Relaxed structures: amorphous SiO2/HfO2 with an oxide layer of 75% Sc and 25% Cs

Each slab has the added oxide between SiO2 below and HfO2 above. Learned potentials melted, quenched and relaxed it. DFT then relaxed only its middle, for up to 12 steps.

A slab (Cs2Hf24O106Sc6Si24), relaxed in r2SCAN:
162
Lattice="10.5 0 0 0 10.5 0 0 0 30" pbc="T T F"
O 8.882 0.385 5.405
O 0.942 1.291 5.499
O 3.593 0.827 5.632
O 0.524 9.231 5.628
O 6.196 0.616 5.718
O 0.556 6.672 5.86
Si 10.387 0.167 5.985
O 2.601 3.229 6.14
Si 2.325 1.642 6.241
O 7.774 2.646 6.198
Si 7.65 1.052 6.251
O 9.667 4.363 6.356
O 2.803 8.039 6.364
O 5.389 7.23 6.547
Si 1.197 8.036 6.48
Si 4.857 0.524 6.616
O 7.023 5.058 6.621
Si 0.125 5.529 6.926
Si 8.195 3.984 6.977
O 4.294 5.002 6.952
Si 5.708 5.776 7.209
Si 4.173 8.086 7.225
O 4.696 9.592 7.317
Si 2.924 4.26 7.356
O 10.269 0.291 7.596
O 1.544 5.079 7.586
O 7.701 0.554 7.803
O 2.305 1.253 7.844
O 4.858 1.587 7.874
O 9.619 6.216 8.02
O 0.794 8.129 8.078
O 8.791 8.791 8.5
Si 8.999 10.402 8.506
O 8.339 3.732 8.574
O 3.883 7.493 8.719
Si 3.509 1.893 8.751
O 3.242 3.494 8.761
O 5.988 5.991 8.797
Si 9.894 7.629 8.756
Si 5.049 6.934 9.737
O 9.105 0.422 10.041
O 3.54 1.227 10.196
Cs 6.438 3.373 10.287
O 10.046 7.328 10.334
O 5.891 8.099 10.512
O 4.488 5.952 10.877
O 1.757 10.033 11.431
Si 8.546 0.518 11.54
Si 2.995 0.612 11.574
Si 9.564 7.227 11.847
O 7.422 9.884 11.805
O 2.789 4.402 11.908
Si 6.721 8.406 11.876
O 7.966 7.359 11.996
O 8.084 1.897 12.19
Si 3.837 5.586 12.301
O 4.207 0.005 12.385
O 2.296 1.826 12.41
O 9.926 0.373 12.502
O 10.379 8.397 12.621
Si 0.648 9.788 12.573
O 10.017 5.942 12.673
Si 2.096 3.341 12.895
O 0.482 3.594 12.924
O 3.279 6.853 13.101
O 5.82 8.339 13.223
O 4.977 5.014 13.399
Sc 9.384 2.219 13.676
Si 10.197 4.809 13.78
O 1.293 9.928 14.056
Sc 5.075 10.187 14.062
O 8.849 4.046 14.167
O 2.802 3.547 14.336
O 5.791 1.68 14.469
Sc 4.685 6.984 14.497
Sc 4.802 3.435 14.689
O 0.754 1.88 14.861
Si 1.729 0.621 15.064
O 3.339 0.597 15.144
O 0.57 5.183 15.075
O 6.889 9.892 15.349
O 8.795 1.557 15.554
O 4.427 8.81 15.603
Cs 0.031 7.89 15.819
O 3.49 6.089 15.921
Hf 6.936 1.247 16.04
O 6.308 6.74 16.021
Sc 2.091 4.488 16.198
O 6.178 3.708 16.324
O 1.41 0.225 16.649
O 3.756 3.341 16.626
Sc 10.409 1.886 16.784
Hf 6.598 8.556 16.845
Hf 3.51 10.03 17.011
O 5.14 0.735 17.085
Si 5.001 3.731 17.515
O 8.495 3.922 17.523
Hf 7.195 5.405 17.482
O 1.322 2.926 17.66
O 8.06 7.253 17.727
Hf 3.713 6.855 17.768
O 2.366 8.499 17.817
O 2.073 5.611 17.935
O 7.423 10.473 17.907
O 5.026 8.545 18.035
O 5.153 5.275 18.075
O 9.7 1.739 18.699
O 5.571 2.787 18.665
O 10.046 8.837 18.819
Hf 5.657 0.878 19.013
O 10.079 5.404 19.055
O 3.603 0.267 19.236
Hf 9.097 3.687 19.429
Hf 1.654 2.06 19.542
Hf 8.968 10.481 19.49
O 7.572 5.313 19.63
Hf 9.097 7.152 19.574
Hf 1.532 8.805 19.671
O 3.05 3.568 19.776
Hf 1.534 5.317 19.819
O 3.18 6.952 19.792
O 0.821 0.179 19.956
O 7.409 1.466 19.956
O 7.7 8.779 20.014
O 0.508 3.479 20.299
O 0.617 7.16 20.348
O 5.067 1.695 20.997
O 5.074 5.271 21.102
O 5.055 8.798 21.078
O 8.641 0.047 21.521
O 8.468 3.534 21.459
O 8.512 6.909 21.536
O 2.611 1.707 21.593
Hf 4.06 3.538 21.568
Hf 4.127 7.008 21.615
O 2.561 8.901 21.559
O 2.601 5.271 21.666
Hf 4.046 10.497 21.663
Hf 7.007 1.767 21.9
Hf 7.006 5.27 21.9
Hf 7.007 8.768 21.903
O 6.117 0.018 22.525
O 6.118 3.518 22.518
O 6.116 7.018 22.527
O 0.092 1.758 22.556
O 0.091 5.263 22.559
O 0.091 8.762 22.568
Hf 9.529 0.016 23.273
Hf 9.53 3.516 23.26
Hf 9.529 7.016 23.268
O 3.169 0.014 23.446
O 3.171 3.518 23.445
Hf 1.843 1.763 23.493
Hf 1.844 5.264 23.495
O 3.173 7.016 23.456
Hf 1.844 8.762 23.498
O 8.315 1.766 23.619
O 8.313 5.26 23.615
O 8.312 8.762 23.626
O 0.803 0.016 24.342
O 0.804 3.511 24.332
O 0.802 7.01 24.34

A slab (Cs2Hf24O106Sc6Si24), relaxed in r2SCAN:
162
Lattice="10.5 0 0 0 10.5 0 0 0 29" pbc="T T F"
O 8.595 2.858 5.139
O 0.786 3.398 5.315
O 10.207 0.818 5.404
O 5.875 2.416 5.461
O 2.65 5.409 5.478
O 3.262 2.797 5.614
Si 10.053 2.413 5.742
O 3.583 8.041 5.687
O 1.741 9.798 5.68
O 4.184 0.282 5.9
Si 7.246 3.088 6.04
Si 2.167 3.931 6.019
Si 4.482 1.883 6.145
O 9.866 8.601 6.098
Si 0.245 10.005 6.214
O 7.181 4.684 6.323
O 5.073 6.066 6.252
Si 3.532 6.531 6.291
O 7.477 7.368 6.289
Si 3.209 9.513 6.275
Si 6.567 6.095 6.826
Si 8.673 8.107 7.122
O 7.49 2.323 7.45
O 10.048 2.59 7.352
O 4.572 2.184 7.734
O 2.063 4.099 7.653
O 2.935 6.519 7.812
O 0.291 10.341 7.804
O 3.147 9.309 7.877
O 8.343 9.506 7.916
Si 8.811 2.454 8.371
O 6.499 6.269 8.447
O 8.938 7.068 8.391
Si 2.335 5.307 8.724
Si 9.527 10.202 8.814
O 8.958 1.136 9.277
Si 4.693 1.661 9.305
O 8.877 3.759 9.289
O 4.719 0.029 9.444
O 0.944 5.828 9.404
Si 7.676 6.79 9.425
Si 3.396 9.575 9.426
O 3.386 4.916 9.905
O 2.12 10.358 10.033
O 6.007 2.205 10.1
O 9.932 9.401 10.111
O 3.375 2.115 10.159
O 7.546 8.146 10.346
O 3.544 8.201 10.278
O 7.802 5.659 10.563
Si 8.654 4.319 10.762
Si 2.208 1.224 10.914
Si 0.45 6.175 10.899
O 0.849 2.019 11.099
Si 8.965 8.559 11.061
O 9.774 7.187 11.232
O 10.164 4.752 11.386
Si 3.847 4.758 11.487
Si 6.287 2.707 11.65
O 7.832 3.332 11.703
O 1.695 6.763 11.709
Si 3.135 7.534 11.706
O 5.238 3.97 11.794
O 4.183 6.316 11.994
O 2.713 0.758 12.399
O 2.657 4.156 12.372
O 8.765 9.315 12.444
Sc 0.857 3.384 12.543
O 6.274 1.631 12.825
O 3.136 8.651 12.861
O 0.786 9.751 13.424
Si 2.411 10.031 13.439
Cs 6.546 7.338 13.803
Si 9.742 9.38 13.793
O 0.034 3.632 14.2
O 9.511 7.966 14.484
O 9.037 0.138 14.571
Sc 6.99 0.978 14.605
O 3.064 10.437 14.822
Cs 3.437 3.979 15.375
O 6.171 9.849 15.572
O 5.682 1.921 15.762
Sc 9.967 4.022 16.015
O 8.387 2.392 16.091
Sc 4.45 0.217 16.221
O 8.418 5.508 16.28
Sc 9.851 7.254 16.312
Hf 9.881 0.753 16.385
O 0.776 5.738 16.435
O 0.771 2.223 16.494
O 0.396 9.454 16.498
O 8.19 0.335 17.547
Hf 6.827 2.211 17.464
O 8.213 7.756 17.578
Hf 7.024 5.926 17.667
O 3.375 9.768 17.706
O 6.056 4.098 17.803
O 5.675 7.464 17.802
Sc 6.808 9.289 17.841
O 5.686 0.575 18.017
O 3.464 2.328 18.054
O 10.435 4.015 18.104
O 3.468 5.677 18.114
O 0.147 7.523 18.172
O 0.046 0.648 18.303
Hf 1.411 9.384 18.324
Hf 1.418 5.805 18.4
Hf 1.419 2.311 18.494
O 2.326 7.684 19.145
O 8.028 2.403 19.206
Hf 4.155 4.022 19.328
O 8.049 5.733 19.326
Hf 4.276 7.408 19.339
O 2.149 0.575 19.44
Hf 4.143 0.579 19.438
O 2.138 4.032 19.405
Hf 9.181 7.639 19.549
Hf 9.027 0.53 19.593
O 7.909 9.303 19.642
Hf 9.229 4.02 19.662
O 5.02 9.248 19.95
O 5.167 5.737 20.046
O 10.458 9.292 20.018
O 5.102 2.313 20.058
O 10.456 2.337 20.114
O 0.007 5.802 20.063
O 4 0.536 21.695
O 9.25 0.542 21.689
O 3.996 4.04 21.692
O 9.245 4.042 21.69
O 3.999 7.54 21.695
O 9.248 7.533 21.692
O 1.276 0.535 21.891
O 6.527 0.536 21.882
O 1.274 4.036 21.895
O 6.523 4.036 21.883
O 1.276 7.53 21.894
O 6.525 7.537 21.884
Hf 0.161 2.285 22.177
Hf 5.41 2.285 22.174
Hf 0.159 5.783 22.182
Hf 5.409 5.786 22.172
Hf 0.163 9.283 22.176
Hf 5.409 9.287 22.177
Hf 2.747 0.533 23.28
Hf 7.997 0.536 23.272
Hf 2.748 4.034 23.281
Hf 7.994 4.035 23.274
Hf 2.747 7.532 23.282
Hf 7.994 7.535 23.274
O 4.04 2.285 23.646
O 9.288 2.288 23.645
O 4.043 5.786 23.649
O 9.289 9.289 23.643
O 1.598 2.284 23.707
O 6.846 2.286 23.7
O 1.6 5.783 23.713
O 6.847 5.786 23.698
O 9.289 5.785 23.654
O 1.598 9.282 23.705
O 4.04 9.288 23.652
O 6.848 9.286 23.7

A slab (Cs2Hf24O106Sc6Si24), relaxed in r2SCAN:
162
Lattice="10.5 0 0 0 10.5 0 0 0 29" pbc="T T F"
O 2.804 2.815 5.233
O 8.186 3.61 5.215
O 4.209 0.537 5.444
O 5.684 2.677 5.381
O 9.304 6.249 5.471
O 7.726 0.898 5.598
O 0.268 4.088 5.554
O 0.856 7.983 5.656
Si 4.201 2.12 5.806
Si 7.235 2.443 5.889
Si 9.264 4.665 5.888
O 8.827 8.846 5.897
O 6.186 9.282 5.877
O 3.549 8.567 5.964
Si 1.425 3.113 6.125
Si 9.853 7.605 6.207
Si 4.667 9.713 6.265
Si 7.643 9.903 6.29
O 0.707 1.694 6.519
Si 2.077 8.446 6.639
O 1.689 9.894 7.244
O 4.124 2.274 7.412
O 8.797 4.752 7.442
O 7.365 2.613 7.511
O 1.978 3.761 7.51
Si 0.971 0.713 7.802
O 10.065 7.369 7.834
O 2.145 7.383 7.872
O 4.688 10.034 7.853
O 7.71 10.076 7.901
Si 2.926 2.761 8.379
Si 7.881 3.848 8.429
O 10.11 0.345 8.564
O 1.993 1.491 8.809
O 6.51 4.742 8.766
Si 0.854 7.152 8.837
Sc 6.027 0.84 9.07
O 5.568 7.303 9.22
Si 8.705 0.03 9.287
Si 4.787 8.782 9.407
O 3.338 3.641 9.638
O 0.904 5.784 9.647
O 7.819 1.262 9.751
O 8.757 3.788 9.775
O 0.841 8.438 9.77
Si 6.084 5.869 9.886
O 3.276 8.736 9.939
O 5.805 9.716 10.16
O 5.015 1.822 10.333
O 9.004 9.617 10.616
O 4.779 5.468 10.782
O 7.401 5.769 10.918
Si 1.884 8.747 11.016
Si 3.667 4.318 11.056
Si 8.557 4.593 11.183
Si 0.953 5.783 11.275
O 0.935 10.037 11.627
O 2.25 4.874 11.657
O 9.994 5.202 11.71
O 1.217 7.277 11.846
Si 4.958 1.865 11.924
Si 9.796 10.024 12.03
O 4.288 3.352 12.197
O 8.133 3.51 12.274
O 2.995 8.747 12.316
O 3.814 0.858 12.542
O 9.119 0.991 12.465
O 6.393 1.631 12.631
Si 7.941 2.039 13.016
Si 3.695 9.889 13.217
Cs 1.238 2.568 13.348
O 9.827 9.07 13.351
O 5.148 9.489 13.729
Sc 1.245 8.128 13.924
Cs 5.494 6.088 14.072
O 2.637 9.801 14.452
O 8.092 2.341 14.576
O 1.904 6.506 14.573
O 7.46 10.055 14.772
O 3.433 4.028 15.035
Si 5.915 9.977 15.111
O 0.295 0.693 15.39
Sc 9.255 9.858 15.492
O 5.438 0.968 15.656
O 0.547 8.594 15.939
Sc 2.245 5.247 16.009
Sc 4.065 2.605 16.135
O 5.544 8.768 16.121
Hf 1.929 10.196 16.3
Sc 7.211 2.076 16.376
O 0.625 3.938 16.368
O 2.325 1.597 16.551
O 5.881 3.636 16.705
Hf 0.053 1.998 16.942
O 8.803 0.854 16.976
O 8.755 8.963 17.287
O 8.912 3.303 17.619
O 1.208 6.322 17.621
O 3.826 6.425 17.648
O 3.334 9.503 17.622
O 3.46 3.695 17.732
O 9.2 6.305 17.862
Hf 10.399 8.017 17.929
Hf 5.044 8.296 17.966
O 0.829 10.245 18.108
Hf 10.46 4.706 18.196
Hf 5.181 4.865 18.16
O 6.304 6.664 18.192
O 6.86 1.534 18.451
O 0.762 2.614 18.71
Hf 8.059 10.241 18.782
O 6.331 9.359 18.928
Hf 2.525 6.476 19.328
Hf 7.943 2.888 19.392
Hf 2.549 3.064 19.413
O 6.677 4.513 19.429
Hf 7.896 6.386 19.386
Hf 2.419 9.851 19.409
O 1.264 8.098 19.49
O 3.309 1.195 19.746
O 1.388 4.831 19.652
O 8.983 8.195 19.718
O 3.825 8.214 19.802
O 9.041 1.21 19.881
O 9.151 4.721 19.87
O 3.94 4.804 19.875
O 2.637 2.969 21.503
O 7.888 2.977 21.506
O 2.643 6.475 21.502
O 7.891 6.473 21.507
O 2.641 9.98 21.506
O 7.892 9.974 21.506
O 5.166 2.972 21.7
O 10.416 2.975 21.702
O 5.168 6.475 21.703
O 10.418 6.473 21.696
O 5.17 9.975 21.697
O 10.418 9.974 21.704
Hf 4.051 1.223 21.99
Hf 9.304 1.223 21.99
Hf 4.055 4.723 21.986
Hf 9.302 4.724 21.99
Hf 4.056 8.225 21.988
Hf 9.304 8.223 21.99
Hf 1.389 2.972 23.089
Hf 6.637 2.973 23.09
Hf 1.39 6.472 23.085
Hf 6.641 6.473 23.093
Hf 1.39 9.973 23.091
Hf 6.639 9.973 23.09
O 0.241 1.224 23.517
O 2.683 1.225 23.465
O 5.49 1.223 23.516
O 7.931 1.226 23.461
O 0.243 4.726 23.515
O 2.684 4.723 23.456
O 5.492 4.723 23.515
O 7.933 4.725 23.465
O 0.243 8.221 23.516
O 2.684 8.225 23.457
O 5.493 8.227 23.518
O 7.934 8.223 23.463

A slab (Cs2Hf24O106Sc6Si24), relaxed in r2SCAN:
162
Lattice="10.5 0 0 0 10.5 0 0 0 29" pbc="T T F"
O 7.322 1.73 5.178
O 6.641 9.567 5.258
O 9.236 10.458 5.287
O 7.495 7.1 5.444
O 0.609 8.67 5.403
O 7.77 4.581 5.496
O 1.306 0.767 5.647
Si 7.697 0.242 5.731
O 10.034 6.24 5.71
O 4.83 7.526 5.846
O 2.22 6.694 5.904
Si 0.179 10.134 5.941
Si 6.352 8.117 5.99
O 3.028 2.708 6.117
Si 7.357 3.101 6.085
Si 8.454 5.959 6.086
O 4.219 4.967 6.206
Si 0.727 7.261 6.204
Si 3.73 6.478 6.47
O 5.844 3.1 6.702
Si 1.938 1.7 6.819
Si 4.263 3.494 6.873
O 8.655 2.882 7.013
O 7.672 0.173 7.365
O 0.671 2.4 7.62
O 6.643 8.289 7.573
O 0.143 10.117 7.572
O 8.443 6.073 7.719
O 0.541 7.594 7.804
O 2.887 0.908 7.905
O 3.634 6.554 8.068
Si 9.725 2.888 8.201
Si 7.491 9.409 8.374
O 3.903 3.24 8.465
Si 0.024 8.908 8.652
O 10.012 4.357 8.835
O 8.925 8.816 8.886
Si 8.694 5.279 9.104
Si 3.354 1.884 9.154
O 3.585 8.774 9.359
O 9.154 2.014 9.456
O 7.539 4.122 9.493
Si 3.71 7.131 9.553
O 6.777 9.901 9.741
O 0.833 9.243 9.988
O 4.301 0.939 10.051
O 2.372 2.501 10.306
Si 8.137 2.874 10.434
O 8.861 6.251 10.354
Si 2.311 8.759 10.402
O 2.33 7.12 10.505
O 4.864 6.639 10.575
O 7.029 1.792 10.931
Si 6.878 0.185 11.159
Si 3.979 0.323 11.523
O 8.875 3.629 11.637
O 2.739 9.764 11.576
Si 2.866 2.852 11.826
O 4.256 3.704 11.93
O 5.459 10.386 11.971
Sc 8.441 5.519 12.07
Si 5.135 6.943 12.182
O 6.773 6.981 12.239
O 7.943 10.116 12.219
O 3.337 1.438 12.525
O 1.485 3.338 12.491
O 4.317 8.105 12.909
Cs 0.254 0.362 13.106
O 10.383 5.484 13.147
Si 5.184 4.203 13.226
O 6.828 4.261 13.208
O 4.678 5.767 13.253
Sc 7.525 8.471 13.326
O 9.26 7.644 13.58
Si 0.67 4.099 13.684
O 9.988 3.221 14.319
Si 10.443 6.763 14.272
O 1.36 7.508 14.311
O 4.748 3.462 14.556
O 1.824 4.638 14.645
Sc 3.323 7.376 14.583
Sc 8.121 3.746 14.85
Cs 5.495 0.651 14.913
O 6.553 8.14 14.97
O 9.922 6.1 15.658
Sc 3.236 3.977 15.787
O 3.696 8.829 15.903
O 7.983 2.297 16.085
O 4.042 5.965 16.113
O 7.498 5.215 16.164
Sc 6.151 6.75 16.169
O 3.104 2.083 16.379
Hf 9.013 5.817 17.432
O 2.109 4.482 17.601
O 7.707 7.58 17.625
O 5.046 0.381 17.818
O 10.209 0.378 17.806
Hf 8.854 1.992 17.787
O 9.784 3.904 17.803
Hf 3.894 9.101 17.792
O 7.716 0.168 17.852
O 5.148 7.368 17.902
O 10.219 7.496 17.89
O 4.687 3.862 18
Hf 3.66 1.897 18.175
Hf 3.573 5.768 18.252
Hf 8.97 9.134 18.278
O 2.588 7.646 18.373
O 2.579 10.493 18.507
O 7.391 5.463 19.012
O 7.379 2.348 19.103
Hf 0.894 4.011 19.216
Hf 6.347 0.347 19.363
Hf 0.92 0.602 19.412
O 2.089 2.334 19.371
Hf 6.139 3.915 19.401
Hf 6.474 7.343 19.404
Hf 0.955 7.243 19.454
O 10.121 2.174 19.805
O 2.176 5.592 19.78
O 10.143 5.676 19.784
O 7.652 9.048 19.782
O 5.059 9.142 19.786
O 10.456 9.183 19.837
O 5.004 2.05 19.893
O 4.967 5.713 19.877
O 0.883 0.404 21.514
O 6.133 0.404 21.504
O 0.882 3.902 21.511
O 6.13 3.907 21.504
O 0.884 7.407 21.51
O 6.132 7.403 21.502
O 3.605 0.407 21.697
O 8.858 0.404 21.704
O 3.601 3.904 21.696
O 8.856 3.906 21.704
O 3.606 7.405 21.704
O 8.854 7.408 21.698
Hf 4.721 2.156 21.983
Hf 9.973 2.156 21.996
Hf 4.718 5.654 21.985
Hf 9.969 5.658 21.989
Hf 4.721 9.157 21.983
Hf 9.973 9.155 21.995
Hf 2.139 0.404 23.095
Hf 7.385 0.403 23.09
Hf 2.135 3.903 23.094
Hf 7.382 3.904 23.09
Hf 2.135 7.404 23.094
Hf 7.382 7.404 23.089
O 0.841 2.156 23.471
O 3.284 2.155 23.513
O 6.089 2.157 23.457
O 8.53 2.155 23.517
O 0.837 5.659 23.462
O 3.279 5.651 23.514
O 6.085 5.655 23.461
O 8.527 5.657 23.513
O 0.843 9.154 23.469
O 3.285 9.158 23.513
O 6.089 9.156 23.458
O 8.531 9.153 23.517

A slab (Cs2Hf24O106Sc6Si24), relaxed in r2SCAN:
162
Lattice="10.5 0 0 0 10.5 0 0 0 29" pbc="T T F"
O 2.17 0.05 5.136
O 9.89 1.242 5.095
O 4.675 0.869 5.161
O 7.197 1.579 5.338
O 4.207 8.718 5.497
O 5.341 3.475 5.616
Si 0.76 0.581 5.788
Si 3.661 10.243 5.766
Si 5.706 1.906 5.881
O 4.379 6.017 5.875
O 2.787 3.875 5.978
Si 8.631 1.666 6.088
Si 4.265 4.461 6.33
Si 4.683 7.5 6.488
O 0.191 9.733 6.495
O 0.354 4.46 6.646
O 1.183 1.843 6.714
O 8.65 3.185 6.678
O 6.298 7.531 6.75
Si 1.56 3.396 6.925
O 8.454 5.859 7.052
O 8.646 0.603 7.331
Si 9.352 4.511 7.281
O 3.704 10.429 7.391
O 5.608 1.663 7.498
Si 7.62 7.162 7.637
O 8.622 8.437 7.634
Si 9.533 9.768 7.638
O 3.813 7.754 7.844
O 4.452 4.374 7.954
Si 4.726 0.668 8.421
O 2.054 3.38 8.47
O 9.582 4.357 8.877
Si 3.574 3.423 9.039
O 10.383 9.931 9.001
O 7.078 6.807 9.113
Si 4.032 8.576 9.236
O 4.046 1.859 9.288
O 5.145 9.863 9.258
O 2.546 9.105 9.577
Si 1.066 9.561 10.069
O 4.758 7.58 10.246
Si 10.058 4.789 10.389
O 3.519 3.974 10.538
O 0.732 5.911 10.464
Si 6.275 7.035 10.524
Cs 8.027 1.691 10.676
O 1.274 0.426 10.896
O 0.453 8.418 10.981
O 0.143 3.427 11.111
O 5.954 5.601 11.236
O 8.814 5.233 11.314
O 7.101 8.002 11.475
Si 0.977 7.035 11.665
Si 3.423 3.316 12.029
O 3.184 1.704 12.109
O 2.48 7.146 12.2
Si 1.847 0.806 12.351
Si 0.614 3.395 12.686
O 4.862 3.649 12.677
Si 5.691 5.058 12.723
O 2.136 3.989 12.771
O 0.001 6.779 12.907
O 0.718 1.802 13.047
O 7.166 0.384 13.072
Sc 6.944 8.971 13.177
Hf 8.929 5.668 13.282
O 4.894 9.008 13.354
O 7.045 4.809 13.55
O 1.812 10.141 13.452
O 10.056 4.064 13.657
O 4.839 5.984 13.778
Sc 3.431 7.423 13.862
O 8.087 7.485 14.18
Sc 7.304 1.214 14.826
Si 4.796 9.837 14.771
O 9.219 0.837 14.866
Hf 0.559 0.368 14.98
O 4.544 0.912 14.981
O 3.565 8.95 15.354
O 6.331 9.632 15.376
Sc 5.537 4.917 15.559
O 9.311 5.853 15.611
O 6.454 3.134 15.674
O 2.63 6.625 15.745
O 3.647 3.743 15.768
Si 8.137 7.071 15.765
O 1.639 1.67 15.889
O 6.787 6.342 16.196
Hf 3.506 1.775 16.544
O 0.602 9.551 16.502
O 8.622 8.246 16.759
O 8.868 3.514 16.907
Si 9.632 4.892 16.914
Hf 2.356 8.458 16.897
O 7.595 0.988 17.024
Hf 2.711 4.996 16.961
O 0.684 4.652 17.331
Sc 7.146 9.625 17.34
Hf 7.048 2.775 17.514
O 4.7 5.35 17.483
O 3.346 10.45 17.553
O 0.839 7.209 17.739
O 5.134 2.224 17.994
O 2.679 2.912 18.232
O 9.151 5.819 18.194
O 3.675 7.818 18.193
Hf 10.207 8.735 18.385
Cs 0.038 1.85 18.677
O 5.778 9.582 18.756
O 8.431 9.517 19.021
O 2.568 5.565 19.078
O 1.532 9.392 19.066
O 7.226 3.81 19.244
Hf 0.626 5.898 19.323
Hf 4.573 6.235 19.276
Hf 3.617 9.557 19.414
O 6.721 6.824 19.492
Hf 4.041 2.654 19.589
Hf 8.07 5.395 19.836
O 10.084 7.491 20.102
Sc 6.857 8.807 20.146
O 9.969 4.494 20.248
O 4.306 0.783 20.274
O 4.705 4.392 20.258
O 4.665 7.979 20.387
O 3.245 2.508 21.899
O 8.496 2.501 21.895
O 3.238 6.017 21.903
O 8.489 6.011 21.896
O 3.236 9.515 21.9
O 8.486 9.512 21.894
O 0.523 2.509 22.088
O 5.772 2.51 22.087
O 0.516 6.011 22.095
O 5.764 6.012 22.097
O 0.514 9.512 22.094
O 5.763 9.511 22.096
Hf 4.651 0.762 22.383
Hf 9.901 0.761 22.38
Hf 4.656 4.259 22.384
Hf 9.907 4.257 22.378
Hf 4.649 7.763 22.388
Hf 9.901 7.762 22.38
Hf 1.988 2.509 23.482
Hf 7.24 2.506 23.479
Hf 1.987 6.011 23.485
Hf 7.239 6.009 23.481
Hf 1.984 9.512 23.485
Hf 7.237 9.51 23.481
O 8.534 4.256 23.847
O 0.837 0.765 23.909
O 3.279 0.762 23.857
O 6.089 0.763 23.908
O 8.53 0.756 23.854
O 0.843 4.259 23.908
O 3.283 4.26 23.853
O 6.095 4.258 23.908
O 0.837 7.762 23.908
O 3.278 7.767 23.86
O 6.09 7.761 23.911
O 8.53 7.761 23.851

A slab (Cs2Hf24O106Sc6Si24), relaxed in r2SCAN:
162
Lattice="10.5 0 0 0 10.5 0 0 0 29" pbc="T T F"
O 2.688 8.373 5.222
O 8.114 7.74 5.319
O 5.634 8.903 5.262
O 0.233 7.231 5.543
O 8.917 5.226 5.554
O 9.83 2.774 5.767
O 2.514 5.866 5.892
Si 4.132 8.754 5.924
O 1.936 1.716 6.042
O 7.098 3.295 5.971
Si 9.237 6.753 5.982
Si 1.753 7.309 6.069
Si 7.04 8.724 6.066
O 4.581 2.198 6.232
O 4.945 4.82 6.213
Si 8.638 3.799 6.267
O 7.721 10.191 6.285
O 3.812 10.216 6.532
O 10.269 0.332 6.638
Si 0.407 1.832 6.594
Si 5.612 3.394 6.636
Si 3.354 1.25 6.743
Si 3.883 5.871 6.787
O 4.424 7.41 6.812
Si 8.854 0.055 7.398
O 9.16 6.843 7.605
O 6.888 8.104 7.588
O 1.863 7.658 7.689
O 8.757 3.938 7.894
O 0.353 2.418 8.132
O 8.46 1.379 8.248
O 5.71 3.415 8.24
O 3.043 1.366 8.312
O 3.432 5.638 8.342
O 9.001 9.326 8.442
Si 8.254 7.881 8.459
Si 9.342 2.672 8.726
Si 2.546 6.866 8.967
Si 5.368 3.857 9.745
O 3.733 7.657 9.76
Si 3.253 1.759 9.856
O 3.893 3.238 10.019
O 5.421 5.459 9.956
O 1.402 6.465 10.033
O 7.983 7.489 10.002
O 9.411 2.81 10.307
O 1.821 1.729 10.597
O 4.245 0.719 10.675
Si 4.505 6.573 10.706
O 6.438 3.226 10.821
Cs 7.904 0.199 11.174
O 8.97 5.448 11.351
Si 8.599 6.974 11.447
O 3.366 5.824 11.592
Si 1.788 6.211 11.629
O 5.42 7.342 11.75
O 0.671 10.178 11.752
Sc 9.951 3.87 11.915
O 9.666 8.121 11.859
Si 1.41 1.101 12.037
O 1.004 4.986 12.246
Si 4.315 0.817 12.318
Si 6.189 3.319 12.445
O 1.615 7.649 12.424
Si 0.452 8.79 12.599
O 4.92 2.317 12.662
O 0.541 2.206 12.842
O 5.928 4.868 12.79
O 7.605 7.056 12.768
O 2.782 0.77 12.853
Si 6.063 6.463 12.97
O 5.277 10.339 13.141
O 7.328 2.688 13.428
O 0.306 9.245 14.131
O 7.936 10.274 14.314
O 5.64 7.014 14.372
Sc 6.137 1.181 14.499
Sc 7.039 8.508 14.569
O 9.808 4.341 14.725
Sc 0.795 2.871 14.825
O 4.753 2.49 15.244
O 9.867 1.569 15.32
O 8.804 7.869 15.397
Cs 3.117 8.247 15.352
Sc 8.352 2.962 15.47
O 2.357 4.106 15.534
Hf 9.598 10.083 15.541
O 2.263 1.608 15.694
Si 3.358 2.838 15.867
Hf 9.12 5.983 15.889
O 7.129 1.562 16.096
O 7.512 4.749 16.081
O 6.265 8.958 16.238
O 0.136 5.906 17.124
O 0.534 10.187 17.136
O 3.415 3.024 17.521
O 2.993 6.248 17.543
O 8.602 9.943 17.493
O 3.4 10.199 17.544
O 0.822 2.874 17.599
Hf 1.909 1.004 17.715
O 8.671 3.011 17.658
Hf 1.751 4.727 17.749
O 8.147 6.529 17.769
Hf 7.106 8.496 17.938
Sc 7.398 1.196 18.032
Hf 7.204 4.498 18.115
O 6.207 2.709 18.588
O 5.386 7.892 18.702
O 6.244 10.247 18.754
O 5.447 5.041 18.869
O 0.372 8.108 19.111
Hf 9.952 9.858 19.131
Hf 9.994 2.849 19.213
Hf 4.033 6.518 19.165
Hf 9.764 6.51 19.187
Hf 4.348 9.794 19.181
Hf 4.424 3.117 19.268
O 0.428 4.769 19.35
O 0.639 1.055 19.375
O 3.438 1.272 19.612
O 3.03 4.635 19.646
O 8.611 1.225 19.67
O 8.391 4.7 19.696
O 8.395 8.296 19.672
O 3.129 8.255 19.768
O 4.374 2.978 21.337
O 9.626 2.97 21.339
O 4.38 6.47 21.337
O 9.629 6.472 21.336
O 4.379 9.968 21.34
O 9.628 9.969 21.338
O 1.849 2.971 21.534
O 7.099 2.971 21.533
O 1.855 6.473 21.528
O 7.104 6.472 21.536
O 1.853 9.971 21.534
O 7.103 9.97 21.53
Hf 2.965 1.222 21.823
Hf 8.217 1.221 21.823
Hf 2.968 4.722 21.821
Hf 8.216 4.721 21.822
Hf 2.972 8.222 21.823
Hf 8.221 8.221 21.824
Hf 0.379 2.97 22.923
Hf 5.629 2.971 22.92
Hf 0.386 6.471 22.918
Hf 5.633 6.471 22.922
Hf 0.383 9.969 22.922
Hf 5.636 9.969 22.921
O 1.529 1.22 23.35
O 4.339 1.227 23.292
O 6.779 1.219 23.346
O 9.588 1.222 23.296
O 1.53 4.721 23.344
O 4.337 4.724 23.297
O 6.778 4.72 23.347
O 9.589 4.724 23.293
O 1.536 8.22 23.346
O 4.345 8.22 23.297
O 6.786 8.222 23.348
O 9.595 8.222 23.296
